Relaxed structures: Fm-3m ZrB12(110) on Fm-3m ZrO2(110)

1 cell of ZrB12(110) on 2 of ZrO2(110), with [1-10] along [001]; the film is strained by −2.8% and −2.8% in the plane and +0.6% along its normal. The learned potential PET-MAD placed the film on the substrate, for up to three pairs of terminations. DFT then relaxed up to 6 Å on each side of the interface, with the rest of the substrate held and the rest of the film rigid, and the same atoms of each slab alone.

The interface (48 B, 44 O and 26 Zr atoms), relaxed in r2SCAN+rVV10:
118
Lattice="0 5.0807 0 -7.1852 0 0 0 0 43.2" pbc="T T F"
O -5.389 1.227 6.932
O -1.796 1.227 6.932
O -5.389 3.863 6.932
O -1.797 3.863 6.932
Zr -7.184 5.079 7.196
Zr -3.592 5.079 7.196
Zr -5.387 2.539 8.586
Zr -1.795 2.539 8.586
O -7.184 1.272 8.769
O -3.592 1.272 8.769
O -7.184 3.796 8.768
O -3.591 3.796 8.768
Zr -3.593 0 10.636
Zr 0 0 10.636
O -5.388 1.271 10.562
O -1.796 1.271 10.562
O -5.389 3.819 10.562
O -1.796 3.819 10.562
O -3.593 1.27 12.351
O 0 1.27 12.351
Zr -5.389 2.54 12.351
Zr -1.796 2.54 12.351
O -3.593 3.811 12.351
O 0 3.811 12.351
Zr -3.593 0 14.147
Zr 0 0 14.147
O -5.389 1.27 14.147
O -1.796 1.27 14.147
O -5.389 3.811 14.147
O -1.796 3.811 14.147
O -3.593 1.27 15.944
O 0 1.27 15.944
Zr -5.389 2.54 15.944
Zr -1.796 2.54 15.944
O -3.593 3.811 15.944
O 0 3.811 15.944
Zr -3.593 0 17.74
Zr 0 0 17.74
O -5.389 1.27 17.74
O -1.796 1.27 17.74
O -5.389 3.811 17.74
O -1.796 3.811 17.74
O -3.593 1.27 19.536
O 0 1.27 19.536
Zr -5.389 2.54 19.536
Zr -1.796 2.54 19.536
O -3.593 3.811 19.536
O 0 3.811 19.536
O -5.388 1.167 21.307
O -5.39 3.711 21.342
O -1.796 3.719 21.328
Zr -3.594 5.072 21.332
Zr 0 5.072 21.333
O -1.797 1.179 21.363
O -7.14 1.36 23.142
O -3.638 1.361 23.144
Zr -5.39 2.542 23.125
Zr -1.796 2.553 23.139
O -3.587 3.909 23.132
O -0.006 3.909 23.135
O -1.796 1.152 24.797
O -5.388 3.704 24.917
O -1.798 3.699 24.896
Zr -7.122 5.078 24.933
Zr -3.658 5.079 24.927
O -5.39 1.23 25.016
B -1.799 0.847 26.262
B -1.8 4.141 26.279
Zr -5.392 2.551 26.823
B -2.984 1.622 27.385
B -0.616 1.623 27.385
B -2.793 3.357 27.516
B -0.808 3.357 27.517
B -5.394 4.797 27.616
B -6.601 0.824 28.3
B -4.186 0.824 28.3
B -6.777 4.187 28.422
B -4.01 4.187 28.42
B -1.801 2.332 28.508
B -5.393 3.382 29.138
B -5.393 1.716 29.183
Zr -1.801 5.012 29.428
B -6.537 0.835 30.171
B -4.25 0.835 30.171
B -1.801 2.405 30.197
B -6.595 4.149 30.197
B -4.191 4.149 30.196
B -3.08 1.594 31.062
B -0.522 1.593 31.062
B -3.037 3.338 31.058
B -0.563 3.337 31.056
B -5.394 4.989 31.128
B -1.802 0.75 31.958
Zr -5.395 2.474 31.954
B -1.798 4.199 31.959
B -3.103 1.609 32.822
B -0.501 1.607 32.822
B -3.098 3.341 32.825
B -0.503 3.338 32.823
B -5.394 5.011 32.83
B -1.801 2.47 33.54
B -6.52 0.839 33.783
B -4.266 0.838 33.781
B -6.522 4.106 33.781
B -4.263 4.107 33.782
Zr -1.802 5.007 34.59
B -5.392 1.609 34.994
B -5.392 3.335 34.986
B -1.804 2.468 35.133
B -3.977 0.805 35.649
B -6.812 4.141 35.641
B -3.978 4.142 35.649
B -6.809 0.805 35.655
B -5.393 5.015 36.028
B -2.654 1.584 36.295
B -0.949 1.585 36.294
B -2.654 3.36 36.292
B -0.948 3.364 36.289

The strained slab of Fm-3m ZrB12(110) alone (48 B and 4 Zr atoms), relaxed in r2SCAN+rVV10:
52
Lattice="0 5.0807 0 -7.1852 0 0 0 0 23.04" pbc="T T F"
B -1.814 4.498 6.782
B -1.809 0.993 6.866
Zr -5.403 2.673 6.899
B -3.183 1.817 7.335
B -0.438 1.82 7.333
B -2.87 3.436 7.497
B -0.753 3.438 7.499
B -5.404 4.86 7.491
B -6.457 0.931 8.251
B -4.35 0.93 8.252
B -1.811 2.249 8.304
B -6.751 4.302 8.397
B -4.057 4.301 8.396
B -5.404 3.469 9.156
B -5.404 1.823 9.254
Zr -1.811 5.043 9.442
B -6.588 0.882 10.109
B -4.22 0.882 10.109
B -1.811 2.431 10.065
B -6.626 4.217 10.153
B -4.181 4.217 10.154
B -3.066 1.644 10.995
B -0.557 1.644 10.995
B -3.018 3.383 10.973
B -0.604 3.382 10.972
B -5.404 5.059 11.068
B -1.812 0.795 11.899
Zr -5.405 2.52 11.895
B -1.808 4.245 11.901
B -3.113 1.655 12.764
B -0.511 1.653 12.763
B -3.108 3.387 12.766
B -0.513 3.384 12.765
B -5.404 5.057 12.772
B -1.811 2.516 13.481
B -6.531 0.885 13.725
B -4.277 0.884 13.722
B -6.533 4.151 13.722
B -4.273 4.153 13.724
Zr -1.812 5.053 14.531
B -5.402 1.655 14.935
B -5.402 3.381 14.928
B -1.814 2.514 15.075
B -6.82 0.851 15.597
B -3.987 0.851 15.591
B -6.822 4.187 15.582
B -3.988 4.188 15.59
B -5.403 5.061 15.969
B -2.664 1.63 16.236
B -0.959 1.631 16.236
B -2.664 3.406 16.234
B -0.958 3.41 16.231

The interface (48 B, 44 O and 26 Zr atoms), relaxed in r2SCAN+rVV10:
118
Lattice="0 5.0807 0 -7.1852 0 0 0 0 43.2" pbc="T T F"
O -5.389 3.863 6.65
O -1.797 3.863 6.65
O -5.389 1.227 6.65
O -1.796 1.227 6.65
Zr -7.184 5.079 6.913
Zr -3.592 5.079 6.913
Zr -5.387 2.539 8.304
Zr -1.795 2.539 8.304
O -7.184 1.272 8.487
O -3.592 1.272 8.487
O -7.184 3.796 8.486
O -3.591 3.796 8.486
O -5.388 1.271 10.28
O -1.796 1.271 10.28
O -5.389 3.819 10.28
O -1.796 3.819 10.28
Zr -3.593 0 10.354
Zr 0 0 10.354
O -3.593 1.27 12.069
O 0 1.27 12.069
Zr -5.389 2.54 12.069
Zr -1.796 2.54 12.069
O -3.593 3.811 12.069
O 0 3.811 12.069
Zr -3.593 0 13.865
Zr 0 0 13.865
O -5.389 1.27 13.865
O -1.796 1.27 13.865
O -5.389 3.811 13.865
O -1.796 3.811 13.865
O -3.593 1.27 15.662
O 0 1.27 15.662
Zr -5.389 2.54 15.662
Zr -1.796 2.54 15.662
O -3.593 3.811 15.662
O 0 3.811 15.662
Zr -3.593 0 17.458
Zr 0 0 17.458
O -5.389 1.27 17.458
O -1.796 1.27 17.458
O -5.389 3.811 17.458
O -1.796 3.811 17.458
O -3.593 1.27 19.254
O 0 1.27 19.254
Zr -5.389 2.54 19.254
Zr -1.796 2.54 19.254
O -3.593 3.811 19.254
O 0 3.811 19.254
O -1.817 1.031 20.845
O -5.41 3.736 20.93
Zr -3.545 5.058 21.023
Zr -0.033 0.01 21.06
O -5.328 1.182 21.152
O -1.784 3.643 21.228
O -0.158 1.489 22.728
Zr -5.375 2.569 22.725
O -3.349 1.587 22.988
O -6.895 4.018 22.98
O -3.961 4.092 22.952
Zr -1.69 2.851 23.183
O -1.844 4.622 24.125
O -5.425 1.523 24.466
Zr -7.152 0.333 24.598
Zr -3.766 0.282 24.592
O -1.106 2.1 25.152
O -5.461 4.271 25.354
B -0.663 1.786 26.557
B -5.484 3.98 26.755
B -2.726 0.025 26.876
B -0.984 0.072 26.927
B -3.327 1.538 26.933
B -6.515 2.597 27.331
B -4.496 2.628 27.366
B -6.893 4.286 27.72
B -4.068 4.316 27.698
B -1.883 1.257 27.755
B -5.481 0.121 28.206
B -5.497 1.762 28.406
Zr -1.877 3.697 28.728
B -6.718 2.782 29.203
B -4.262 2.755 29.244
B -1.87 1.1 29.427
B -6.572 4.506 29.425
B -4.364 4.499 29.407
B -3.129 1.972 30.237
B -0.629 1.983 30.233
B -3.165 0.24 30.263
B -0.584 0.249 30.273
B -5.477 3.524 30.272
B -1.878 2.804 31.149
B -1.877 4.469 31.112
Zr -5.465 1.03 31.325
B -3.124 0.21 32.021
B -0.633 0.209 32.02
B -3.122 1.938 32.023
B -0.633 1.937 32.023
B -5.47 3.61 31.991
B -1.878 1.071 32.874
B -6.672 2.742 32.912
B -4.266 2.743 32.911
B -6.671 4.484 32.906
B -4.268 4.483 32.907
B -5.468 1.905 33.846
Zr -1.876 3.612 33.768
B -5.47 0.233 33.85
B -1.877 1.076 34.516
B -6.743 2.744 34.738
B -4.198 2.746 34.738
B -6.757 4.48 34.731
B -4.184 4.48 34.73
B -2.933 0.206 35.589
B -0.822 0.208 35.59
B -2.943 1.936 35.594
B -0.81 1.937 35.597
B -5.472 3.635 35.587
Zr -5.466 1.07 36.078
B -1.879 2.83 36.574
B -1.875 4.394 36.575

The strained slab of Fm-3m ZrB12(110) alone (48 B and 4 Zr atoms), relaxed in r2SCAN+rVV10:
52
Lattice="0 5.0807 0 -7.1852 0 0 0 0 23.04" pbc="T T F"
B -2.665 2.038 6.623
B -1.024 2.045 6.631
B -5.438 3.201 6.601
B -3.279 0.5 6.66
B -0.394 0.498 6.671
B -6.325 4.566 6.684
B -4.536 4.566 6.742
B -6.889 2.863 7.359
B -3.996 2.85 7.359
B -1.839 0.764 7.561
B -5.463 0.373 7.975
B -5.445 2.053 7.973
Zr -1.855 3.619 8.352
B -6.764 2.866 9.1
B -4.131 2.855 9.101
B -1.851 0.82 9.299
B -6.354 4.608 9.269
B -4.538 4.606 9.255
B -3.009 1.989 10.038
B -0.697 1.991 10.037
B -3.261 0.267 10.121
B -0.444 0.272 10.127
B -5.445 3.426 10.104
B -1.854 4.521 10.817
B -1.853 2.849 10.976
Zr -5.444 1.039 11.235
B -5.445 3.588 11.828
B -3.099 0.187 11.858
B -0.608 0.187 11.856
B -3.097 1.915 11.859
B -0.608 1.914 11.86
B -1.853 1.049 12.71
B -6.647 2.72 12.749
B -4.242 2.72 12.748
B -6.646 4.462 12.742
B -4.244 4.461 12.744
Zr -1.851 3.59 13.604
B -5.446 0.211 13.687
B -5.444 1.882 13.683
B -1.853 1.054 14.353
B -6.718 2.722 14.575
B -4.173 2.723 14.575
B -6.732 4.458 14.568
B -4.159 4.457 14.567
B -2.909 0.183 15.425
B -0.797 0.186 15.426
B -2.919 1.914 15.431
B -0.785 1.915 15.434
B -5.447 3.612 15.424
Zr -5.441 1.048 15.915
B -1.854 2.808 16.41
B -1.85 4.372 16.412

The interface (48 B, 44 O and 26 Zr atoms), relaxed in r2SCAN+rVV10:
118
Lattice="0 5.0807 0 -7.1852 0 0 0 0 43.2" pbc="T T F"
O -5.389 1.227 6.569
O -1.796 1.227 6.569
O -5.389 3.863 6.568
O -1.797 3.863 6.568
Zr -7.184 5.079 6.832
Zr -3.592 5.079 6.832
Zr -5.387 2.539 8.223
Zr -1.795 2.539 8.223
O -7.184 1.272 8.405
O -3.592 1.272 8.405
O -7.184 3.796 8.404
O -3.591 3.796 8.404
O -5.388 1.271 10.199
O -1.796 1.271 10.199
O -5.389 3.819 10.199
O -1.796 3.819 10.199
Zr -3.593 0 10.272
Zr 0 0 10.272
O -3.593 1.27 11.987
O 0 1.27 11.987
Zr -5.389 2.54 11.987
Zr -1.796 2.54 11.987
O -3.593 3.811 11.987
O 0 3.811 11.987
Zr -3.593 0 13.784
Zr 0 0 13.784
O -5.389 1.27 13.784
O -1.796 1.27 13.784
O -5.389 3.811 13.784
O -1.796 3.811 13.784
O -3.593 1.27 15.58
O 0 1.27 15.58
Zr -5.389 2.54 15.58
Zr -1.796 2.54 15.58
O -3.593 3.811 15.58
O 0 3.811 15.58
Zr -3.593 0 17.376
Zr 0 0 17.376
O -5.389 1.27 17.376
O -1.796 1.27 17.376
O -5.389 3.811 17.376
O -1.796 3.811 17.376
O -3.593 1.27 19.173
O 0 1.27 19.173
Zr -5.389 2.54 19.173
Zr -1.796 2.54 19.173
O -3.593 3.811 19.173
O 0 3.811 19.173
O -5.335 3.74 20.846
Zr -0.026 5.052 20.902
Zr -3.628 0.002 20.99
O -1.742 1.242 20.991
O -1.823 3.779 21.038
O -5.507 1.242 21.081
O -3.618 1.35 22.694
O -6.718 4.216 22.718
Zr -5.44 2.587 22.818
Zr -1.956 2.605 22.85
O -3.818 3.9 22.8
O -0.146 1.703 23.176
O -1.716 4.392 23.892
Zr -3.602 0.006 24.525
Zr -7.051 0.038 24.553
O -5.241 1.389 24.804
O -2.444 1.871 24.861
O -5.325 3.937 24.923
B -1.978 2.509 26.046
B -5.816 1.459 26.144
B -0.812 3.915 26.332
B -0.177 2.262 26.395
B -2.679 4.034 26.519
B -1.515 0.036 27.184
Zr -5.195 3.554 27.221
B -1.435 1.645 27.424
B -5.199 0.88 27.761
B -2.843 2.662 27.754
B -0.172 2.564 28.103
B -0.412 4.237 28.135
B -2.67 4.289 28.194
B -4.047 1.818 28.697
B -6.356 0.006 28.871
B -3.884 0.08 28.877
B -6.169 1.762 28.903
B -1.557 3.15 28.936
B -5.103 4.238 29.749
B -5.057 2.614 29.841
Zr -1.466 0.724 29.993
B -3.831 1.665 30.576
B -1.498 3.284 30.62
B -6.291 1.7 30.678
B -6.331 5.047 30.666
B -3.868 5.039 30.656
B -5.089 0.795 31.545
B -2.703 2.468 31.501
B -0.282 2.474 31.545
B -2.703 4.206 31.5
B -0.283 4.201 31.546
Zr -5.06 3.342 32.237
B -1.499 1.62 32.44
B -1.501 5.058 32.44
B -5.115 0.794 33.208
B -2.772 2.475 33.27
B -2.769 4.203 33.274
B -0.273 2.473 33.383
B -0.277 4.207 33.386
B -4.001 1.707 34.141
B -3.997 4.971 34.146
B -6.223 1.675 34.213
B -6.231 5.005 34.217
B -1.546 3.336 34.278
Zr -1.581 0.801 34.763
B -5.17 2.346 35.515
B -5.169 4.333 35.516
B -6.329 0.801 35.736
B -2.576 3.34 35.719
B -3.545 1.785 35.911
B -3.546 4.899 35.919
B -4.87 0.799 36.488

The strained slab of Fm-3m ZrB12(110) alone (48 B and 4 Zr atoms), relaxed in r2SCAN+rVV10:
52
Lattice="0 5.0807 0 -7.1852 0 0 0 0 24" pbc="T T F"
B -1.377 3.212 6.629
B -0.054 2.225 7.184
B -0.054 4.2 7.185
B -2.845 3.213 7.338
B -6.241 0.672 7.364
B -1.675 1.639 7.568
B -1.674 4.786 7.568
Zr -5.203 3.212 8.333
B -5.252 0.672 8.831
B -2.731 2.334 8.869
B -2.731 4.09 8.869
B -0.512 2.298 8.951
B -0.512 4.127 8.952
B -3.971 1.541 9.718
B -3.971 4.883 9.718
B -6.483 1.54 9.817
B -6.484 4.885 9.817
B -1.607 3.212 9.875
B -5.203 2.393 10.662
B -5.204 4.032 10.663
Zr -1.561 0.672 10.886
B -3.97 1.542 11.537
B -1.592 3.211 11.545
B -3.969 4.882 11.537
B -6.424 1.539 11.596
B -6.426 4.885 11.595
B -2.809 2.343 12.417
B -2.808 4.081 12.416
B -5.194 0.669 12.461
B -0.387 2.348 12.461
B -0.388 4.075 12.462
Zr -5.165 3.216 13.153
B -1.604 1.495 13.357
B -1.606 4.933 13.356
B -5.221 0.668 14.124
B -2.877 2.35 14.186
B -2.874 4.077 14.19
B -0.378 2.347 14.299
B -0.383 4.081 14.302
B -6.328 1.549 15.129
B -4.106 1.581 15.058
B -4.102 4.846 15.062
B -6.336 4.88 15.133
B -1.651 3.211 15.194
Zr -1.687 0.675 15.679
B -5.275 2.221 16.431
B -5.274 4.207 16.432
B -2.681 3.214 16.635
B -6.435 0.676 16.653
B -3.65 1.659 16.828
B -3.651 4.773 16.835
B -4.976 0.674 17.404
